Relaxed surfaces of TaCu2LiTe4 (P-42m)

Miller indices refer to the conventional cell with roughly a = 5.9 Å, c = 6.5 Å. A slab's termination, or an adsorbate's site, needn't be the most stable one. Unless it was free, the lattice is the bulk crystal's, which may come from another functional.

A (001) slab (8 Cu, 4 Li, 4 Ta and 16 Te atoms), relaxed in r2SCAN+rVV10:
32
Lattice="8.3174 0 0 0 8.3174 0 0 0 27.8666" pbc="T T F"
Li 0 0 7.614
Te 4.159 2.039 9.097
Te 4.159 6.279 9.097
Te 0 2.154 9.178
Te 0 6.163 9.178
Ta 4.159 4.159 10.636
Ta 0 0 10.726
Cu 2.122 2.06 10.688
Cu 6.195 2.06 10.688
Cu 2.122 6.258 10.688
Cu 6.195 6.258 10.688
Te 2.153 0 12.244
Te 6.164 0 12.244
Te 2.01 4.159 12.201
Te 6.307 4.159 12.201
Li 4.159 4.159 13.895
Li 0 0 13.971
Te 4.159 2.005 15.623
Te 4.159 6.312 15.623
Te 0 2.148 15.666
Te 0 6.169 15.666
Ta 4.159 4.159 17.14
Ta 0 0 17.23
Cu 2.099 2.037 17.179
Cu 6.218 2.037 17.179
Cu 2.099 6.281 17.179
Cu 6.218 6.281 17.179
Te 2.004 4.159 18.689
Te 6.313 4.159 18.689
Te 2.12 0 18.769
Te 6.198 0 18.769
Li 4.159 4.159 20.253

A (001) slab (4 Cu, 2 Li, 2 Ta and 8 Te atoms), relaxed in r2SCAN+rVV10 with the first 8 atoms held:
16
Lattice="5.8813 0 0 0 5.8813 0 0 0 26.1644" pbc="T T F"
Ta 0 0 10.692
Cu 2.941 0 10.692
Cu 0 2.941 10.692
Te 1.52 1.52 12.231
Te 4.361 4.361 12.231
Li 0 0 13.933
Te 4.361 1.52 15.635
Te 1.52 4.361 15.635
Li 0 0 7.632
Te 4.345 1.536 9.128
Te 1.536 4.345 9.128
Ta 0 0 17.189
Cu 2.941 0 17.196
Cu 0 2.941 17.196
Te 1.479 1.479 18.746
Te 4.402 4.402 18.746

A (103) slab (12 Cu, 6 Li, 6 Ta and 24 Te atoms), relaxed in r2SCAN+rVV10 with the first 24 atoms held:
48
Lattice="5.8813 0 0 0 18.7973 0 0 0 30.0546" pbc="T T F"
Te 1.52 1.34 12.462
Ta 0 15.513 12.521
Cu 2.941 15.513 12.521
Te 1.52 10.889 12.58
Te 4.361 17.471 13.442
Li 0 3.354 13.535
Cu 0 12.753 13.535
Te 4.361 8.035 13.629
Ta 0 9.993 14.55
Cu 2.941 9.993 14.55
Te 1.52 14.617 14.491
Te 1.52 5.368 14.609
Te 4.361 11.951 15.47
Cu 0 7.232 15.564
Li 0 16.631 15.564
Te 4.361 2.514 15.658
Te 1.52 9.097 16.519
Ta 0 4.472 16.578
Cu 2.941 4.472 16.578
Te 1.52 18.645 16.637
Te 4.361 6.43 17.499
Cu 0 1.712 17.592
Li 0 11.111 17.592
Te 4.361 15.791 17.686
Te 1.538 3.037 8.513
Li 1.673 0.201 9.131
Te 4.458 0.263 9.502
Cu 2.974 2.226 10.505
Ta 0.018 2.282 10.469
Te 1.508 16.334 10.528
Te 4.411 4.228 11.319
Li 1.647 13.353 11.29
Te 4.44 13.546 11.524
Cu 5.88 18.286 11.509
Li 1.549 7.721 13.238
Te 1.482 3.622 18.533
Te 1.555 13.112 18.614
Ta 0.005 17.754 18.629
Cu 2.945 17.758 18.62
Te 4.402 0.89 19.56
Te 4.352 10.181 19.631
Cu 0.038 14.98 19.596
Ta 0.023 12.223 20.59
Cu 2.979 12.195 20.583
Te 1.497 16.879 20.583
Cu 0.201 9.721 21.342
Te 4.421 14.129 21.532
Te 1.561 11.354 22.591
